Relaxed structures from a DFT study of an O vacancy near the interface of amorphous Al2O3 on amorphous InGaZn4O7

They can include metastable forms and reference structures, such as a clean host or a free molecule. Learned potentials proposed many of the starting structures, and made any amorphous part.

A periodic cell (Al104Ga22In22O309Zn88), relaxed in HSE06:
545
Lattice="11 11 0 -11 11 0 0 0 25.5228" pbc="T T T"
Zn 3.591 4.406 0.018
Al -7.375 12.346 0.033
Al 3.646 12.334 0.026
Zn 0.559 12.313 0.133
O -5.42 14.953 0.141
Zn 3.575 15.386 0.058
Zn 0.564 1.353 0.188
O -2.441 7.757 0.16
O 5.535 14.893 0.175
O -2.458 18.636 0.212
Al -0.302 4.592 0.319
Zn 2.242 6.967 0.345
Al -0.308 15.569 0.305
Zn -0.486 7.909 0.411
Zn -5.897 8.621 0.364
Zn 5.123 8.623 0.38
Zn 2.24 17.993 0.386
Zn -0.472 18.893 0.413
Ga 6.678 11.436 0.5
Ga -4.342 11.508 0.499
In -3.565 16.702 0.517
O -3.985 9.74 0.565
O 7.01 9.654 0.584
In -3.436 5.806 0.665
O 3.229 8.825 0.755
O -7.775 8.867 0.753
O 3.018 5.616 1.41
O 6.056 7.122 1.435
O -5.003 7.193 1.423
Zn -2.373 13.331 1.415
Zn 8.624 13.264 1.42
O 2.992 16.614 1.426
O -0.572 12.52 1.748
O -7.028 12.884 1.686
O 3.98 12.852 1.685
O -0.537 1.589 1.831
O -3.241 15.096 2.036
O -3.215 3.947 2.058
O -0.104 4.501 2.096
O 0.884 7.606 2.08
In -3.255 8.437 2.098
In 7.785 8.355 2.133
O 6.892 12.307 2.095
O -4.11 12.405 2.092
O -0.118 15.453 2.082
O 0.923 18.645 2.053
In -5.277 14.216 2.276
In 5.742 14.165 2.285
Zn 4.456 6.529 2.394
Zn 4.455 17.497 2.404
O -2.384 6.553 2.521
Zn 1.38 5.711 2.561
Zn -8.578 8.936 2.588
Zn 2.373 8.911 2.581
Zn 1.33 16.718 2.57
Zn -0.312 10.891 2.754
Zn 10.769 10.948 2.822
O -1.48 20.48 2.839
O -1.457 9.322 2.919
O -2.045 17.744 2.938
O -9.287 10.697 3.045
O 1.684 10.693 3.016
Ga 3.063 11.977 3.037
Zn 0.354 2.837 3.146
Ga -7.928 11.983 3.056
Zn 0.306 13.752 3.125
O 4.856 4.881 3.329
O 4.851 15.83 3.327
Zn -0.478 7.705 3.537
Zn -0.481 18.83 3.491
In -2.068 4.821 3.631
O -7.196 7.931 3.627
O 3.784 7.928 3.609
O 6.943 9.508 3.628
O -4.026 9.588 3.618
In -2.014 15.8 3.654
O 2.197 2.472 3.796
O -6.564 11.06 3.84
O 2.17 13.45 3.787
O 4.404 11.037 3.854
Zn 6.346 11.615 3.866
Zn -4.655 11.671 3.859
O 5.732 13.495 4.349
O 1.96 5.495 4.447
Zn -5.68 8.929 4.436
O -5.357 13.578 4.357
O 1.965 16.519 4.427
Zn 5.244 8.978 4.464
Ga 8.644 9.944 4.527
O -1.024 14.124 4.508
Ga -2.348 10 4.583
O -0.768 3.439 4.665
In 3.407 3.893 4.669
O -0.728 11.109 4.744
In 3.326 14.925 4.677
Zn -5.244 5.681 4.833
O 10.265 11.098 4.818
Zn -5.245 16.709 4.846
O 0.934 8.405 4.869
O 0.831 19.295 4.91
O -1.04 6.34 4.997
Zn 2.613 7.343 5.087
Zn 1.047 10.363 5.094
Zn 2.587 18.326 5.077
O -3.404 5.024 5.293
Zn -10.037 10.253 5.316
O -3.345 16.208 5.31
O 7.693 11.286 5.408
O -3.316 11.418 5.353
O -4.669 7.348 5.543
O -1.96 19.353 5.456
O 6.164 7.407 5.633
In 0.374 4.862 5.73
Zn -6.742 11.444 5.729
Zn 4.228 11.516 5.73
In 0.25 15.922 5.72
O -2.097 8.632 5.792
Zn -1.613 12.62 5.807
Ga -2.884 6.865 5.901
Zn 9.389 12.419 6.006
Ga -3.094 17.972 6.013
O -6.345 15.626 6.103
O 4.644 15.592 6.085
O -5.88 9.741 6.191
O 5.012 9.779 6.222
O -8.596 11.222 6.208
O 2.367 11.251 6.198
In -4.58 14.205 6.219
In 6.469 14.217 6.179
In -0.262 7.977 6.583
O 1.758 14.648 6.629
O 1.812 3.608 6.661
In -0.307 18.913 6.722
O -7.77 7.772 6.849
O 3.202 7.747 6.875
Zn -4.349 10.817 6.913
Zn 6.571 10.806 6.939
Zn 1.522 1.682 7.009
O -5.654 12.458 7.017
O 5.359 12.474 7.03
Zn 1.468 12.719 6.976
O -2.853 13.45 7.149
Zn -5.691 8.125 7.215
O 8.183 13.414 7.157
Zn 5.214 8.19 7.313
O 0.535 6.18 7.412
O 0.69 20.537 7.43
Zn -8.235 9.61 7.47
Zn 2.711 9.628 7.454
O -0.288 1.489 7.607
O 0.722 9.435 7.583
O -0.334 12.491 7.555
O 0.58 17.233 7.57
O -2.29 6.907 7.73
O -2.291 18.1 7.733
Zn 4.68 5.142 7.991
Zn 4.691 16.098 7.971
O 6.276 15.049 8.186
O -4.75 15.067 8.218
Zn 2.276 6.813 8.262
Zn 2.362 17.818 8.27
Zn -1.307 2.876 8.548
Ga 1.966 3.846 8.524
O -5.417 6.762 8.532
O 6.716 9.649 8.47
O -4.231 9.68 8.466
Zn -1.321 13.889 8.497
Ga 1.948 14.871 8.492
O 5.595 6.778 8.569
Zn 0.009 10.878 8.63
Zn -6.769 12.195 8.586
Zn 4.209 12.201 8.576
Zn 0.056 21.868 8.677
Zn -3.689 5.648 8.826
Zn -4.006 13.381 8.821
Zn 6.979 13.365 8.809
O -7.174 10.318 8.938
O 3.812 10.315 8.927
O -8.45 13.133 8.897
O 2.543 13.152 8.863
Zn -3.708 16.648 8.909
Zn -0.762 5.74 8.955
Zn -0.702 16.716 9.037
O 3.102 5.137 9.115
In -2.669 8.532 9.123
O 3.124 16.125 9.111
O -2.213 4.479 9.348
In 8.271 8.582 9.272
O -2.201 15.509 9.335
O 0.392 4.025 9.418
O 0.412 14.996 9.461
O -1.506 10.147 9.707
O 9.524 10.161 9.713
O 2.391 7.723 9.903
O -5.321 12.426 9.938
O 5.668 12.407 9.944
O 2.376 18.761 9.898
Zn -5.285 10.261 10.103
Zn 5.669 10.277 10.114
O -2.426 13.07 10.078
O 8.549 13.056 10.085
O 1.158 10.99 10.244
O -0.539 7.128 10.281
O -9.82 10.979 10.279
O -0.547 18.147 10.332
O -3.459 7.115 10.405
Zn -5.469 7.292 10.395
Zn 5.496 7.298 10.427
O -3.48 18.085 10.468
In -8.137 9.63 10.72
In 2.826 9.632 10.694
Ga -2.433 11.4 10.832
Ga 8.578 11.397 10.842
In 2.13 12.717 10.948
In -8.848 12.711 10.988
Ga -2.585 3.692 11.111
Ga 1.094 7.27 11.087
Ga -2.56 14.69 11.112
Ga 1.103 18.284 11.101
Zn 3.46 5.12 11.236
Zn 3.475 16.117 11.219
O -6.219 8.861 11.252
O 4.749 8.875 11.263
O 7.223 10.321 11.322
Zn 0.398 4.409 11.383
Zn -0.221 9.986 11.386
O -3.832 10.442 11.399
Ga -5.59 13.49 11.403
Ga 5.39 13.485 11.4
O -4.381 14.909 11.359
O 6.596 14.9 11.361
Zn 0.43 15.403 11.42
Zn -0.204 20.996 11.437
O -7.292 14.198 11.502
O 3.693 14.193 11.494
Zn -2.02 6.969 11.727
O -7.513 11.336 11.833
O 3.459 11.337 11.819
Zn -2.007 17.962 11.772
O -1.408 4.94 11.851
O -6.052 6.154 11.942
O -1.387 15.932 11.857
O 4.934 6.152 11.965
O 1.188 8.832 12.047
O 1.7 5.772 12.066
O 1.722 16.782 12.072
O 1.211 19.837 12.076
O 0.731 2.671 12.164
O -1.203 11.439 12.178
O 9.79 11.449 12.197
O 0.742 13.657 12.181
O -1.6 8.66 12.656
O -1.584 19.671 12.677
Zn -4.536 5.304 12.786
Zn -4.529 16.312 12.783
O -2.548 2.642 12.892
O -2.534 13.644 12.898
Zn -6.26 7.858 12.984
Zn 4.723 7.866 12.995
Zn -3.251 9.602 13.031
Zn 7.749 9.591 13.036
Ga -0.812 2.004 13.147
O 5.626 12.629 13.127
O -5.369 12.651 13.141
Ga -0.807 12.982 13.135
Al -6.874 11.547 13.432
Al 4.104 11.542 13.417
O -3.007 6.243 13.617
O -2.994 17.248 13.621
Zn 0.014 8.595 13.698
Zn 0.03 19.589 13.72
Zn -1.337 5.296 13.801
Zn -1.332 16.287 13.814
O 2.998 7.545 13.888
O 3.019 18.544 13.896
Al 2.003 6.077 14.038
Al 2.022 17.079 14.044
O -4.657 8.336 14.113
O 6.343 8.34 14.104
Ga -3.879 13.433 14.122
Ga 7.11 13.42 14.118
Zn -6.687 14.266 14.088
Zn 4.31 14.258 14.095
Zn 1.575 2.693 14.154
O 2.724 4.435 14.237
O 0.219 6.679 14.237
Zn 1.573 13.691 14.156
O 2.733 15.436 14.246
O 0.236 17.677 14.25
O -6.768 9.997 14.347
O 4.222 9.994 14.34
O -7.804 12.671 14.304
O 3.195 12.666 14.309
O -4.812 15.078 14.343
O 6.182 15.066 14.344
O 0.201 1.257 14.432
O -0.477 3.737 14.399
O 0.188 12.261 14.445
O -0.456 14.744 14.406
O -3.786 10.646 14.621
O 7.209 10.652 14.61
O 1.235 9.64 14.85
O 1.248 20.641 14.864
Al -3.433 7.321 14.978
Al -8.136 8.931 14.959
Al 2.849 8.931 14.952
Al -3.437 18.326 14.98
Al -5.205 9.766 15.26
Al 5.787 9.773 15.254
Al -10.631 11.013 15.573
Al 0.366 11.011 15.575
O -1.961 7.832 15.847
O -3.201 12.895 15.775
O 7.798 12.889 15.771
O -1.973 18.833 15.858
O 4.336 5.691 16.007
O 1.817 6.014 15.99
O -1.287 10.429 15.971
O 9.715 10.424 15.963
Al -2.874 11.188 15.992
Al 8.127 11.181 15.986
O 4.35 16.691 16.019
O 1.838 17.014 16.005
Al -0.243 3.78 16.115
Al 2.957 4.441 16.147
Al 0.183 6.716 16.059
Al -0.23 14.779 16.12
Al -5.11 15.782 16.06
Al 5.898 15.777 16.064
Al 0.206 17.709 16.071
O -4.183 6.375 16.236
O -6.406 14.25 16.167
O 4.595 14.248 16.172
Al 2.969 15.438 16.157
O -4.205 17.383 16.224
O 1.489 3.263 16.264
O 1.5 14.262 16.272
O -0.9 5.424 16.59
O -7.815 8.417 16.602
O 3.176 8.417 16.593
O -5.668 11.165 16.562
O 5.331 11.165 16.56
O -0.886 16.425 16.596
O -4.639 8.9 16.705
O 6.363 8.905 16.694
O -3.606 4.156 16.983
Al -1.273 8.968 16.972
O -3.601 15.166 16.977
Al -1.27 19.967 16.974
O 0.326 8.194 17.071
O 0.908 11.547 17.076
O -10.105 11.551 17.078
Al -6.159 12.784 17.113
Al 4.842 12.784 17.117
O 0.33 19.191 17.076
O -1.155 2.881 17.25
O -1.15 13.885 17.252
Al 3.499 6.496 17.397
Al 3.508 17.493 17.41
Al 1.617 2.008 17.536
Al -2.455 5.367 17.544
Al 1.623 13.005 17.542
Al -3.037 13.546 17.527
Al 7.962 13.536 17.527
Al -2.441 16.364 17.544
O -3.265 11.01 17.733
O 7.739 11.009 17.73
Al -4.581 7.457 17.798
Al 6.416 7.456 17.782
Al 1.916 8.653 17.833
Al 1.922 19.649 17.838
O 3.06 4.731 17.928
O -7.717 12.531 17.937
O 3.29 12.533 17.948
O 3.074 15.728 17.94
Al -4.919 10.244 17.979
Al 6.084 10.245 17.975
O -4.831 13.341 18.205
O 6.171 13.333 18.21
O -5.979 6.564 18.441
O 5.014 6.565 18.425
O -3.221 6.597 18.57
O 2.409 7.192 18.619
O -3.225 17.593 18.558
O 2.417 18.193 18.631
O -1.52 9.432 18.671
O -1.513 20.435 18.673
O -8.787 10.034 18.841
O 2.221 10.034 18.839
O 1.089 2.946 18.929
O 1.097 13.944 18.935
Al -0.807 3.072 19.105
O -1.832 4.576 19.1
O -5.01 8.821 19.082
O 5.987 8.818 19.066
O -2.209 12.9 19.088
O 8.788 12.896 19.09
Al -0.801 14.074 19.106
O -1.83 15.577 19.099
Al -2.061 11.14 19.237
Al 8.942 11.138 19.244
Al -7.674 11.337 19.245
O -5.915 11.128 19.321
O 5.092 11.122 19.331
Al 3.334 11.336 19.251
Al 2.501 4.188 19.48
Al 2.521 15.186 19.494
Al -5.267 14.098 19.716
Al 5.746 14.094 19.723
O -4.557 15.692 20.048
O -4.546 4.689 20.053
O 1.129 5.29 20.071
Al -5.804 5.929 20.078
Al 5.184 5.933 20.061
O 0.73 8.411 20.14
Al -0.996 8.507 20.063
O -7.066 14.104 20.087
O 3.953 14.103 20.107
O 1.146 16.29 20.078
Al -2.822 16.629 20.142
Al -0.994 19.514 20.07
Al -2.819 5.627 20.151
O 0.732 19.409 20.154
Al 2.02 6.956 20.324
O -0.319 11.249 20.26
O 10.675 11.247 20.266
Al 2.034 17.956 20.339
Al -9.818 10.144 20.423
Al 1.186 10.142 20.419
O -1.668 7 20.465
Al 5.041 8.645 20.55
O -1.681 18.01 20.456
O 3.565 5.576 20.621
Al -5.949 8.637 20.57
O -3.241 10.809 20.556
O 7.766 10.799 20.566
O 3.579 16.571 20.639
O -8.551 11.42 20.786
O 2.455 11.416 20.788
O -0.475 3.016 20.946
Al -4.896 11.34 20.853
Al 6.114 11.337 20.865
O -0.466 14.022 20.946
O -7.677 8.327 20.978
O 3.315 8.333 20.96
O -5.111 13.06 21.136
O 5.913 13.061 21.146
O -5.136 7.152 21.187
O 5.857 7.159 21.165
Al 0.563 4.351 21.419
Al 0.586 15.346 21.421
O -1.472 9.19 21.642
Al -0.251 1.415 21.674
O -5.697 9.984 21.657
O 5.314 9.97 21.659
Al -0.243 12.419 21.665
O -1.472 20.184 21.658
Al -6.768 13.614 21.82
Al 4.267 13.625 21.847
O 2.184 3.755 22.031
O -2.627 5.547 22.02
O 2.204 14.747 22.037
O -2.607 16.53 22.001
O 1.834 6.64 22.125
O 1.85 17.635 22.14
Al -1.969 7.295 22.187
Al -2.588 10.482 22.222
Al 8.405 10.469 22.244
Al -1.958 18.277 22.185
O -10.05 10.076 22.358
O 0.961 10.066 22.353
Al 3.277 5.333 22.484
O -1.752 12.12 22.522
O 9.249 12.1 22.545
Al 3.297 16.327 22.508
Al -8.648 11.312 22.578
Al 2.363 11.312 22.577
Al -8.008 8.057 22.748
Al 2.98 8.064 22.727
O -7.042 12.143 22.767
O 3.974 12.139 22.771
O -6.305 15.062 22.782
O 4.726 15.072 22.818
O 1.078 1.616 22.93
O 1.082 12.606 22.927
O -0.2 15.81 22.948
O -0.216 4.82 22.953
Al 5.968 7.22 23.038
O -3.361 7.938 23.001
O 7.645 7.895 23.012
O -4.153 11.317 22.989
O 6.845 11.314 22.99
O 4.21 6.82 23.13
Al -5.012 7.209 23.079
O -6.773 6.817 23.158
Al -2.047 4.587 23.341
O -0.559 7.494 23.264
Al -2.02 15.553 23.302
O -0.551 18.479 23.266
Al -0.376 9.307 23.361
Al 5.082 10.548 23.382
Al -5.925 10.561 23.382
O -3.441 14.363 23.353
O 7.566 14.369 23.408
Al -0.38 20.296 23.362
O -7.737 9.841 23.476
O 3.274 9.834 23.467
Al -3.09 12.648 23.54
Al 0.822 6.356 23.637
Al 7.908 12.648 23.553
Al 0.839 17.347 23.653
Al 1.664 3.264 23.763
Al 1.672 14.26 23.766
O -2.026 9.946 23.889
O 8.955 9.899 23.912
Al -4.964 15.184 23.92
Al 6.048 15.21 24.008
O 2.287 5.09 24.07
O 5.767 8.836 24.082
O -5.237 8.865 24.083
O 2.289 16.078 24.079
O -4.49 16.85 24.113
O -4.447 5.871 24.204
O 1.948 7.865 24.201
O 1.955 18.858 24.22
Al -3.295 8.892 24.547
Al 7.709 8.82 24.568
O -7.956 13.746 24.756
O 3.039 13.73 24.761
Al -8.875 9.571 24.99
Al 2.139 9.562 24.983
O 0.411 3.173 25.082
O -1.916 4.745 25.118
O 0.315 9.537 25.068
O -5.94 11.423 25.075
O 5.072 11.38 25.082
O 0.402 14.154 25.063
O -1.928 15.708 25.085
O 0.303 20.524 25.065
O 8.035 12.433 25.269
O -2.989 12.502 25.264
O 0.354 6.16 25.404
O 0.344 17.142 25.41
O -8.823 11.327 25.483
O 2.2 11.309 25.474
